Relaxed structures from a DFT study of In on Si's site next to N on Si's site in Si (Fd-3m)

They can include metastable forms and reference structures, such as a clean host or a free molecule. Learned potentials proposed many of the starting structures, and made any amorphous part.

A periodic cell (InNSi254), relaxed in HSE06:
256
Lattice="-10.8781 10.8781 10.8781 10.8781 -10.8781 10.8781 10.8781 10.8781 -10.8781" pbc="T T T"
Si 9.518 9.518 -9.518
Si 10.886 8.165 -8.158
Si 8.159 10.878 -8.157
Si 9.536 6.812 -6.792
Si 6.813 9.517 -6.785
Si 5.447 5.441 -5.436
Si 10.887 5.449 -5.427
Si 8.187 8.163 -5.414
Si 4.081 4.081 -4.077
Si 9.527 4.086 -4.073
Si 14.96 4.101 -4.057
Si 6.808 6.802 -4.073
Si 12.248 6.81 -4.063
Si 4.079 9.518 -4.08
Si 6.786 12.244 -4.098
Si 9.558 9.522 -4.039
Si 5.447 2.722 -2.718
Si 10.887 2.732 -2.71
Si 2.722 5.442 -2.717
Si 8.174 5.449 -2.71
Si 13.603 5.474 -2.684
Si 5.441 8.16 -2.718
Si 10.947 8.171 -2.65
Si 2.719 10.879 -2.72
Si 8.14 10.882 -2.741
Si 5.434 13.623 -2.748
Si 2.715 16.296 -2.701
Si 4.083 1.361 -1.361
Si 14.957 1.359 -1.359
Si 1.362 4.075 -1.363
Si 6.809 4.086 -1.357
Si 17.687 4.067 -1.37
Si 4.08 6.802 -1.357
Si 1.36 9.519 -1.359
Si 6.8 9.52 -1.36
Si 9.49 12.237 -1.393
Si 4.081 12.252 -1.374
Si 4.077 17.676 -1.362
Si 9.536 1.366 -1.347
Si 12.248 4.095 -1.348
Si 9.538 6.813 -1.346
Si 1.353 14.939 -1.347
Si 5.446 0.007 0
Si 10.886 0 0.006
Si 16.313 -0.002 0.004
Si 2.721 2.719 -0.001
Si 8.187 2.745 0.004
Si 13.601 2.722 0.003
Si 0.004 5.435 -0.001
Si 5.441 5.441 0.001
Si 10.947 5.508 0.012
Si 2.721 8.163 0.004
Si 8.164 8.165 0.007
Si -0.002 10.875 0.003
Si 5.439 10.885 -0.007
Si 10.847 10.893 -0.037
Si 2.719 13.59 0.006
Si 2.713 19.03 0
Si 4.075 -1.355 1.357
Si 9.518 -1.36 1.359
Si 14.953 -1.362 1.364
Si 1.35 1.369 1.359
Si 6.813 1.373 1.358
Si 12.241 1.361 1.365
Si 17.676 1.359 1.36
Si 4.079 4.079 1.36
Si 9.558 4.119 1.363
Si 14.96 4.085 1.357
Si 1.36 6.8 1.36
Si 6.8 6.798 1.362
Si 12.338 6.896 1.386
Si 4.081 9.523 1.364
Si 9.53 9.522 1.363
Si 1.358 12.235 1.365
Si 6.8 12.239 1.356
Si 4.079 14.957 1.359
Si 1.346 17.662 1.358
Si 5.435 -2.716 2.718
Si 16.324 -2.719 2.726
Si 2.713 0.006 2.718
Si 8.159 0.001 2.719
Si 13.591 -0.002 2.726
Si -0.015 2.734 2.719
Si 5.433 2.711 2.72
Si 10.878 2.722 2.723
Si 16.314 2.722 2.716
Si 2.719 5.438 2.721
Si 8.14 5.418 2.723
Si 13.594 5.437 2.723
Si 10.847 8.122 2.735
Si -0.002 8.162 2.716
Si 5.439 8.151 2.726
Si -2.717 10.881 2.723
Si 2.721 10.884 2.726
Si 8.159 10.876 2.717
Si -0.002 13.598 2.723
Si 5.44 13.597 2.718
Si -2.699 16.336 2.723
Si 2.718 16.317 2.719
Si 4.079 -4.078 4.078
Si 14.961 -4.081 4.08
Si 1.363 -1.355 4.081
Si 6.798 -1.359 4.078
Si 12.228 -1.361 4.089
Si -1.365 1.365 4.079
Si 4.074 1.357 4.08
Si 9.513 1.36 4.085
Si 14.952 1.361 4.076
Si 1.354 4.084 4.079
Si 6.786 4.061 4.086
Si 12.233 4.078 4.084
Si -1.376 6.81 4.069
Si 4.081 6.784 4.093
Si 9.49 6.765 4.079
Si 12.185 9.401 4.132
Si 1.358 9.524 4.076
Si 6.8 9.514 4.08
Si -1.359 12.243 4.084
Si 4.08 12.247 4.089
Si -4.046 14.985 4.079
Si 1.359 14.962 4.085
Si 2.723 -2.716 5.441
Si 8.162 -2.721 5.435
Si 13.599 -2.721 5.438
Si 0 0.004 5.441
Si 5.436 -0.003 5.441
Si 16.311 0 5.431
Si -2.729 2.732 5.43
Si 2.716 2.72 5.441
Si 13.594 2.722 5.439
Si -0.012 5.449 5.43
Si 10.871 5.431 5.446
Si -2.789 8.171 5.37
Si 2.719 8.165 5.431
Si 8.157 8.15 5.442
Si -0.002 10.882 5.439
Si 5.44 10.877 5.438
Si 10.883 10.865 5.434
Si -2.712 13.605 5.446
Si 5.44 16.313 5.435
Si 10.863 -0.001 5.453
Si 8.149 2.71 5.451
Si 5.435 5.411 5.464
Si 13.582 8.122 5.47
Si -5.403 10.893 5.47
Si 2.72 13.612 5.453
Si 6.809 -4.09 6.786
Si 12.24 -4.083 6.795
Si 4.082 -1.362 6.805
Si 9.496 -1.362 6.821
Si 6.787 1.35 6.815
Si 1.355 1.365 6.798
Si 12.232 1.36 6.804
Si 4.076 4.039 6.839
Si -1.367 4.086 6.79
Si 9.511 4.071 6.805
Si 14.954 4.119 6.759
Si -4.093 6.813 6.778
Si 1.353 6.812 6.78
Si 6.795 6.789 6.805
Si 12.238 6.765 6.826
Si -1.4 9.522 6.759
Si 4.079 9.518 6.798
Si 9.516 9.516 6.801
Si -4.046 12.237 6.826
Si 1.359 12.243 6.804
Si 6.802 12.235 6.795
Si 5.453 -2.734 8.145
Si -2.73 5.449 8.143
Si 2.715 5.458 8.137
Si -0.026 8.163 8.13
Si 8.167 -5.447 8.15
Si 10.882 -2.721 8.155
Si 2.716 0.003 8.156
Si 8.123 -0.007 8.194
Si -0.008 2.727 8.151
Si 5.426 2.65 8.228
Si 10.866 2.71 8.168
Si 8.148 5.423 8.168
Si -5.446 8.165 8.152
Si 5.437 8.156 8.16
Si 10.875 8.15 8.16
Si -8.156 10.876 8.157
Si -2.699 10.882 8.177
Si 2.718 10.878 8.158
Si 8.156 10.875 8.161
Si 5.44 13.593 8.155
Si 9.531 -4.09 9.508
Si 9.502 1.349 9.53
Si -4.083 4.086 9.508
Si 1.36 4.107 9.485
Si 6.785 4.059 9.532
Si -1.367 6.802 9.508
Si 4.077 6.797 9.518
Si 9.511 6.789 9.522
Si -4.079 9.52 9.516
Si 1.346 9.517 9.504
Si 6.795 9.517 9.521
Si 12.237 9.514 9.517
Si 4.109 -4.04 9.557
Si 6.759 -1.39 9.557
Si 1.46 -1.334 9.615
Si 4.053 1.259 9.615
Si 2.704 2.751 10.841
Si 8.162 -8.163 10.877
Si 5.453 -5.453 10.864
Si 8.172 -2.734 10.864
Si -2.722 2.722 10.87
Si 8.089 2.65 10.891
Si -5.441 5.441 10.876
Si -0.003 5.441 10.87
Si 5.432 5.433 10.885
Si 10.852 5.411 10.882
Si -2.722 8.16 10.876
Si 2.713 8.159 10.871
Si 8.156 8.156 10.879
Si -10.878 10.877 10.877
Si 2.997 -2.551 11.047
Si 5.27 -0.277 11.047
N 4.267 -1.548 12.049
Si 1.306 1.413 12.12
Si 9.496 -6.777 12.235
Si 6.759 -4.04 12.208
Si 9.512 -1.362 12.235
Si 9.478 4.039 12.241
Si -1.362 4.081 12.235
Si 4.076 4.068 12.241
Si -4.083 6.802 12.237
Si 1.359 6.797 12.234
Si 6.799 6.797 12.24
Si 6.702 1.259 12.264
Si 5.27 -2.551 13.32
In 2.824 -0.104 13.493
Si 8.123 -5.404 13.591
Si 0.005 2.714 13.584
Si 5.475 2.751 13.613
Si -2.723 5.442 13.594
Si 2.722 5.438 13.595
Si 0 8.157 13.596
Si 6.787 -6.783 14.947
Si 4.053 -3.982 14.857
Si 6.702 -1.334 14.857
Si -1.349 1.352 14.949
Si 1.367 4.069 14.949
Si 4.197 1.413 15.01
Si -4.076 4.075 14.955
Si -1.356 6.795 14.955
Si 5.426 -5.37 16.248
Si -2.712 2.712 16.31
Si 2.733 2.714 16.312
Si 0.007 5.431 16.31
Si 4.076 -1.356 17.665
Si 1.367 1.352 17.666
Si -1.353 4.072 17.669
Si 0.007 2.712 19.029
Si -1.356 1.357 20.393

A periodic cell (InNSi254), relaxed in DD-r2SCAN (8.5% exact exchange):
256
Lattice="-10.8755 10.8755 10.8755 10.8755 -10.8755 10.8755 10.8755 10.8755 -10.8755" pbc="T T T"
Si 9.516 9.515 -9.517
Si 10.883 8.162 -8.157
Si 8.157 10.874 -8.156
Si 9.534 6.808 -6.791
Si 6.811 9.514 -6.784
Si 5.446 5.439 -5.436
Si 10.884 5.446 -5.426
Si 8.184 8.16 -5.413
Si 4.08 4.08 -4.077
Si 9.524 4.084 -4.072
Si 14.956 4.099 -4.057
Si 6.807 6.8 -4.072
Si 12.245 6.808 -4.063
Si 4.078 9.515 -4.079
Si 6.785 12.24 -4.097
Si 9.555 9.519 -4.04
Si 5.446 2.721 -2.718
Si 10.884 2.73 -2.71
Si 2.722 5.439 -2.717
Si 8.172 5.447 -2.71
Si 13.6 5.471 -2.685
Si 5.439 8.157 -2.717
Si 10.943 8.168 -2.651
Si 2.719 10.876 -2.72
Si 8.138 10.879 -2.74
Si 5.433 13.618 -2.747
Si 2.715 16.292 -2.701
Si 4.082 1.359 -1.361
Si 14.953 1.358 -1.359
Si 1.362 4.073 -1.364
Si 6.807 4.084 -1.357
Si 17.683 4.065 -1.37
Si 4.079 6.799 -1.357
Si 1.36 9.516 -1.359
Si 6.798 9.517 -1.361
Si 4.079 12.247 -1.374
Si 9.488 12.233 -1.393
Si 4.076 17.671 -1.362
Si 9.534 1.365 -1.347
Si 12.245 4.093 -1.349
Si 9.536 6.81 -1.346
Si 1.353 14.935 -1.347
Si 5.445 0.006 0
Si 10.883 -0.001 0.006
Si 16.309 -0.003 0.003
Si 2.72 2.717 -0.002
Si 8.184 2.743 0.004
Si 13.598 2.72 0.003
Si 0.004 5.433 -0.002
Si 5.44 5.439 0.001
Si 10.943 5.505 0.011
Si 2.72 8.16 0.003
Si 8.162 8.162 0.006
Si -0.002 10.871 0.003
Si 5.437 10.881 -0.007
Si 10.845 10.89 -0.037
Si 2.718 13.586 0.006
Si 2.712 19.024 0
Si 4.074 -1.356 1.357
Si 9.516 -1.36 1.359
Si 14.949 -1.363 1.363
Si 1.35 1.368 1.358
Si 6.811 1.372 1.358
Si 12.238 1.36 1.364
Si 17.672 1.358 1.359
Si 4.078 4.077 1.359
Si 9.555 4.116 1.363
Si 14.956 4.083 1.356
Si 1.36 6.797 1.359
Si 6.799 6.796 1.361
Si 12.334 6.891 1.384
Si 4.08 9.52 1.363
Si 9.527 9.518 1.362
Si 1.358 12.231 1.364
Si 6.798 12.235 1.355
Si 4.078 14.953 1.359
Si 1.346 17.658 1.358
Si 5.434 -2.716 2.717
Si 16.32 -2.72 2.725
Si 2.713 0.005 2.717
Si 8.157 0 2.718
Si 13.588 -0.003 2.724
Si -0.014 2.732 2.718
Si 5.431 2.71 2.719
Si 10.875 2.72 2.722
Si 16.31 2.72 2.715
Si 2.719 5.436 2.72
Si 8.138 5.416 2.722
Si 13.591 5.434 2.722
Si 5.437 8.149 2.725
Si 10.845 8.119 2.733
Si -0.002 8.159 2.715
Si -2.717 10.878 2.722
Si 2.72 10.881 2.724
Si 8.158 10.872 2.716
Si -0.002 13.594 2.722
Si 5.439 13.593 2.717
Si -2.699 16.33 2.722
Si 2.717 16.312 2.718
Si 4.078 -4.078 4.077
Si 14.957 -4.081 4.079
Si 1.362 -1.355 4.079
Si 6.796 -1.36 4.077
Si 12.226 -1.361 4.087
Si -1.364 1.364 4.078
Si 4.073 1.355 4.079
Si 9.511 1.359 4.083
Si 14.948 1.36 4.075
Si 1.354 4.082 4.078
Si 6.784 4.059 4.084
Si 12.23 4.076 4.083
Si -1.375 6.808 4.068
Si 4.08 6.782 4.091
Si 9.489 6.763 4.077
Si 12.182 9.398 4.131
Si 1.358 9.52 4.075
Si 6.798 9.511 4.079
Si -1.359 12.239 4.083
Si 4.079 12.243 4.087
Si -4.046 14.98 4.077
Si 1.359 14.958 4.083
Si 2.722 -2.717 5.44
Si 8.16 -2.721 5.433
Si 13.595 -2.721 5.437
Si 0 0.003 5.439
Si 5.434 -0.004 5.439
Si 16.307 -0.001 5.429
Si -2.728 2.73 5.428
Si 2.715 2.718 5.439
Si 8.147 2.709 5.449
Si 13.59 2.72 5.437
Si -0.012 5.446 5.428
Si 10.868 5.429 5.445
Si 8.155 8.147 5.44
Si -2.787 8.168 5.369
Si 2.719 8.162 5.429
Si -0.002 10.878 5.437
Si 5.439 10.873 5.437
Si 10.881 10.861 5.432
Si -2.711 13.601 5.445
Si 5.439 16.309 5.433
Si 10.861 -0.002 5.451
Si 5.433 5.409 5.462
Si 13.579 8.119 5.468
Si -5.401 10.89 5.468
Si 2.719 13.608 5.451
Si 6.807 -4.089 6.785
Si 12.237 -4.083 6.793
Si 4.081 -1.363 6.802
Si 9.494 -1.363 6.818
Si 6.786 1.348 6.812
Si 1.354 1.363 6.796
Si 12.229 1.359 6.802
Si 4.075 4.038 6.836
Si -1.366 4.084 6.788
Si 9.509 4.069 6.803
Si 14.95 4.116 6.758
Si -4.092 6.81 6.777
Si 1.353 6.809 6.779
Si 6.794 6.787 6.803
Si 12.235 6.763 6.824
Si -1.399 9.519 6.758
Si 4.078 9.515 6.796
Si 9.514 9.513 6.799
Si -4.046 12.233 6.824
Si 1.359 12.239 6.802
Si 6.801 12.232 6.793
Si 8.165 -5.447 8.148
Si 5.451 -2.734 8.143
Si -0.008 2.725 8.148
Si -2.729 5.447 8.141
Si 2.715 5.455 8.136
Si -0.025 8.16 8.128
Si 10.879 -2.721 8.153
Si 2.715 0.003 8.154
Si 8.122 -0.007 8.191
Si 5.426 2.65 8.224
Si 10.863 2.709 8.166
Si 8.147 5.421 8.166
Si 10.873 8.148 8.158
Si -5.445 8.162 8.15
Si 5.436 8.153 8.158
Si -8.154 10.872 8.155
Si -2.698 10.879 8.174
Si 2.717 10.875 8.155
Si 8.154 10.871 8.159
Si 5.439 13.589 8.153
Si 9.528 -4.089 9.505
Si 9.5 1.348 9.527
Si -4.082 4.084 9.506
Si 1.36 4.105 9.483
Si 6.784 4.057 9.529
Si -1.366 6.8 9.506
Si 4.076 6.794 9.515
Si 9.509 6.787 9.519
Si -4.078 9.517 9.514
Si 1.346 9.514 9.502
Si 6.794 9.514 9.519
Si 12.234 9.511 9.514
Si 4.107 -4.041 9.554
Si 6.758 -1.389 9.554
Si 1.458 -1.335 9.611
Si 4.053 1.259 9.611
Si 2.704 2.748 10.838
Si 8.16 -8.162 10.874
Si 5.451 -5.452 10.861
Si 8.17 -2.734 10.861
Si 8.088 2.65 10.887
Si -2.721 2.721 10.867
Si -5.439 5.439 10.873
Si -0.003 5.439 10.867
Si 5.431 5.431 10.882
Si 10.85 5.409 10.879
Si -2.721 8.157 10.873
Si 2.712 8.156 10.868
Si 8.154 8.154 10.876
Si -10.875 10.873 10.874
Si 2.993 -2.553 11.042
Si 5.27 -0.276 11.042
N 4.266 -1.549 12.046
Si 1.306 1.412 12.117
Si 9.495 -6.777 12.232
Si 6.758 -4.041 12.206
Si 9.51 -1.363 12.232
Si 9.477 4.038 12.238
Si -1.362 4.08 12.232
Si 4.075 4.066 12.238
Si -4.082 6.799 12.234
Si 1.358 6.795 12.231
Si 6.798 6.795 12.237
Si 6.702 1.259 12.259
Si 5.27 -2.553 13.319
In 2.818 -0.1 13.494
Si 8.122 -5.404 13.588
Si 0.005 2.713 13.58
Si 5.474 2.748 13.609
Si -2.722 5.44 13.591
Si 2.721 5.436 13.591
Si 0 8.154 13.593
Si 6.786 -6.783 14.943
Si 4.053 -3.984 14.854
Si 6.702 -1.335 14.854
Si -1.349 1.351 14.945
Si 1.367 4.067 14.945
Si 4.195 1.411 15.006
Si -4.075 4.073 14.951
Si -1.356 6.793 14.951
Si 5.426 -5.371 16.245
Si -2.711 2.711 16.305
Si 2.732 2.713 16.308
Si 0.007 5.429 16.305
Si 4.075 -1.357 17.661
Si 1.367 1.351 17.662
Si -1.352 4.07 17.665
Si 0.007 2.711 19.024
Si -1.356 1.356 20.387

A periodic cell (InNSi254), relaxed in r2SCAN:
256
Lattice="-10.8885 10.8885 10.8885 10.8885 -10.8885 10.8885 10.8885 10.8885 -10.8885" pbc="T T T"
Si 9.528 9.526 -9.528
Si 10.896 8.172 -8.167
Si 8.167 10.887 -8.166
Si 9.545 6.817 -6.8
Si 6.819 9.525 -6.793
Si 5.452 5.445 -5.442
Si 10.897 5.453 -5.433
Si 8.193 8.169 -5.42
Si 4.085 4.085 -4.081
Si 9.536 4.089 -4.077
Si 14.974 4.103 -4.063
Si 6.815 6.807 -4.077
Si 12.259 6.816 -4.068
Si 4.083 9.526 -4.084
Si 6.792 12.255 -4.102
Si 9.566 9.53 -4.045
Si 5.452 2.724 -2.721
Si 10.897 2.733 -2.713
Si 2.725 5.446 -2.72
Si 8.181 5.453 -2.713
Si 13.616 5.477 -2.688
Si 5.446 8.167 -2.721
Si 10.956 8.177 -2.655
Si 2.722 10.889 -2.723
Si 8.148 10.892 -2.743
Si 5.44 13.634 -2.75
Si 2.718 16.311 -2.704
Si 4.087 1.361 -1.363
Si 14.971 1.359 -1.361
Si 1.363 4.078 -1.365
Si 6.815 4.089 -1.358
Si 12.259 4.098 -1.35
Si 17.704 4.07 -1.371
Si 4.083 6.807 -1.358
Si 1.362 9.527 -1.361
Si 6.807 9.529 -1.362
Si 9.5 12.248 -1.395
Si 4.084 12.262 -1.375
Si 4.081 17.692 -1.363
Si 9.545 1.366 -1.349
Si 9.547 6.818 -1.348
Si 1.355 14.953 -1.349
Si 5.451 0.006 -0.001
Si 10.896 -0.001 0.006
Si 16.329 -0.002 0.003
Si 2.723 2.721 -0.002
Si 8.194 2.746 0.004
Si 13.614 2.723 0.003
Si 0.004 5.44 -0.002
Si 5.446 5.445 0.001
Si 10.956 5.511 0.011
Si 2.723 8.169 0.004
Si 8.172 8.172 0.006
Si -0.002 10.884 0.003
Si 5.444 10.894 -0.007
Si 10.858 10.903 -0.037
Si 2.722 13.602 0.006
Si 2.715 19.047 0
Si 4.079 -1.357 1.358
Si 9.528 -1.362 1.36
Si 14.967 -1.364 1.365
Si 1.352 1.369 1.36
Si 6.819 1.373 1.359
Si 12.252 1.361 1.366
Si 17.693 1.359 1.361
Si 4.083 4.082 1.361
Si 9.566 4.121 1.364
Si 14.974 4.088 1.358
Si 1.361 6.805 1.361
Si 6.807 6.804 1.363
Si 12.348 6.899 1.385
Si 4.085 9.531 1.365
Si 9.538 9.53 1.364
Si 1.36 12.246 1.366
Si 6.806 12.25 1.357
Si 4.083 14.97 1.36
Si 1.348 17.679 1.359
Si 5.44 -2.719 2.72
Si 16.339 -2.723 2.728
Si 2.716 0.005 2.72
Si 8.167 0 2.722
Si 13.604 -0.003 2.728
Si -0.014 2.735 2.721
Si 5.438 2.713 2.722
Si 10.888 2.723 2.725
Si 16.329 2.723 2.718
Si 2.722 5.443 2.723
Si 8.148 5.423 2.726
Si 13.607 5.441 2.725
Si 10.858 8.129 2.736
Si -0.002 8.169 2.718
Si 5.444 8.159 2.728
Si -2.72 10.891 2.725
Si 2.723 10.894 2.728
Si 8.167 10.885 2.719
Si -0.002 13.61 2.725
Si 5.445 13.609 2.72
Si -2.702 16.35 2.726
Si 2.721 16.331 2.722
Si 4.083 -4.083 4.082
Si 14.975 -4.086 4.084
Si 1.364 -1.357 4.084
Si 6.804 -1.362 4.082
Si 12.24 -1.363 4.092
Si -1.366 1.365 4.083
Si 4.078 1.357 4.084
Si 9.522 1.36 4.088
Si 14.966 1.361 4.08
Si 1.356 4.087 4.083
Si 6.792 4.064 4.089
Si 12.245 4.081 4.088
Si -1.377 6.816 4.073
Si 4.084 6.791 4.096
Si 9.5 6.771 4.082
Si 12.195 9.408 4.137
Si 1.36 9.532 4.08
Si 6.807 9.523 4.084
Si -1.36 12.253 4.087
Si 4.084 12.258 4.092
Si -4.05 14.998 4.082
Si 1.361 14.976 4.088
Si 2.725 -2.72 5.446
Si 8.169 -2.724 5.44
Si 13.612 -2.725 5.443
Si 0 0.003 5.446
Si 5.441 -0.004 5.446
Si 16.326 -0.001 5.436
Si -2.732 2.733 5.435
Si 2.718 2.721 5.446
Si 13.607 2.723 5.444
Si -0.012 5.453 5.435
Si -2.79 8.177 5.376
Si 2.722 8.172 5.436
Si 8.164 8.157 5.446
Si -0.002 10.891 5.444
Si 5.445 10.886 5.443
Si 10.893 10.875 5.439
Si 5.445 16.328 5.44
Si 10.874 -0.002 5.458
Si 8.157 2.712 5.456
Si 5.44 5.416 5.468
Si 10.881 5.435 5.451
Si 13.596 8.129 5.474
Si -5.408 10.902 5.474
Si -2.714 13.617 5.451
Si 2.723 13.624 5.458
Si 6.815 -4.094 6.793
Si 12.252 -4.088 6.801
Si 4.086 -1.364 6.81
Si 9.506 -1.365 6.826
Si 1.356 1.365 6.804
Si 6.794 1.35 6.82
Si 12.244 1.36 6.81
Si 4.079 4.044 6.843
Si -1.368 4.089 6.796
Si 9.521 4.074 6.812
Si 14.968 4.121 6.766
Si -4.097 6.818 6.785
Si 1.355 6.817 6.787
Si 6.802 6.795 6.811
Si 12.25 6.771 6.832
Si -1.4 9.53 6.766
Si 4.083 9.526 6.804
Si 9.525 9.524 6.807
Si -4.05 12.248 6.832
Si 6.809 12.246 6.801
Si 1.361 12.254 6.81
Si 2.718 5.462 8.145
Si -0.025 8.169 8.138
Si 8.174 -5.453 8.158
Si 5.457 -2.737 8.153
Si 10.892 -2.724 8.163
Si 2.719 0.002 8.164
Si 8.132 -0.007 8.2
Si -0.007 2.729 8.158
Si 5.432 2.654 8.233
Si 10.876 2.712 8.175
Si 8.157 5.428 8.175
Si -2.732 5.453 8.15
Si -5.451 8.172 8.16
Si 5.443 8.163 8.168
Si 10.886 8.157 8.167
Si -8.164 10.885 8.165
Si -2.701 10.892 8.184
Si 2.721 10.888 8.165
Si 8.163 10.885 8.169
Si 5.445 13.606 8.162
Si 9.539 -4.094 9.517
Si 9.512 1.35 9.538
Si -4.086 4.089 9.517
Si 1.362 4.109 9.494
Si 6.792 4.062 9.54
Si -1.368 6.808 9.517
Si 4.081 6.803 9.526
Si 9.521 6.795 9.53
Si -4.083 9.529 9.525
Si 1.348 9.525 9.513
Si 6.802 9.526 9.53
Si 12.249 9.523 9.525
Si 4.111 -4.046 9.565
Si 6.766 -1.39 9.566
Si 1.46 -1.337 9.622
Si 4.058 1.261 9.622
Si 8.17 -8.171 10.887
Si 5.458 -5.458 10.875
Si 8.179 -2.737 10.875
Si -2.724 2.724 10.88
Si 8.099 2.654 10.9
Si 2.707 2.752 10.851
Si -5.446 5.445 10.886
Si -0.003 5.445 10.88
Si 5.438 5.438 10.894
Si 10.864 5.416 10.892
Si -2.724 8.167 10.886
Si 2.715 8.165 10.881
Si 8.164 8.163 10.889
Si -10.888 10.886 10.886
Si 2.995 -2.557 11.054
Si 5.278 -0.275 11.054
N 4.272 -1.551 12.06
Si 1.307 1.414 12.131
Si 9.506 -6.785 12.246
Si 6.767 -4.046 12.221
Si 9.521 -1.364 12.247
Si -1.364 4.085 12.247
Si -4.087 6.808 12.248
Si 1.36 6.803 12.245
Si 6.71 1.261 12.274
Si 9.488 4.044 12.253
Si 4.08 4.071 12.252
Si 6.806 6.803 12.251
Si 5.278 -2.557 13.337
In 2.821 -0.101 13.511
Si 8.132 -5.411 13.604
Si 0.005 2.717 13.597
Si 5.481 2.751 13.625
Si -2.725 5.446 13.607
Si 2.724 5.442 13.608
Si 0 8.164 13.609
Si 4.058 -3.99 14.872
Si 6.71 -1.337 14.873
Si 6.794 -6.791 14.961
Si -1.351 1.352 14.963
Si 4.201 1.414 15.025
Si -4.08 4.078 14.969
Si 1.369 4.072 14.963
Si -1.357 6.801 14.969
Si 5.433 -5.378 16.265
Si -2.714 2.714 16.325
Si 2.735 2.716 16.327
Si 0.007 5.435 16.325
Si 4.08 -1.359 17.682
Si 1.369 1.352 17.683
Si -1.354 4.075 17.686
Si 0.007 2.714 19.046
Si -1.357 1.358 20.412
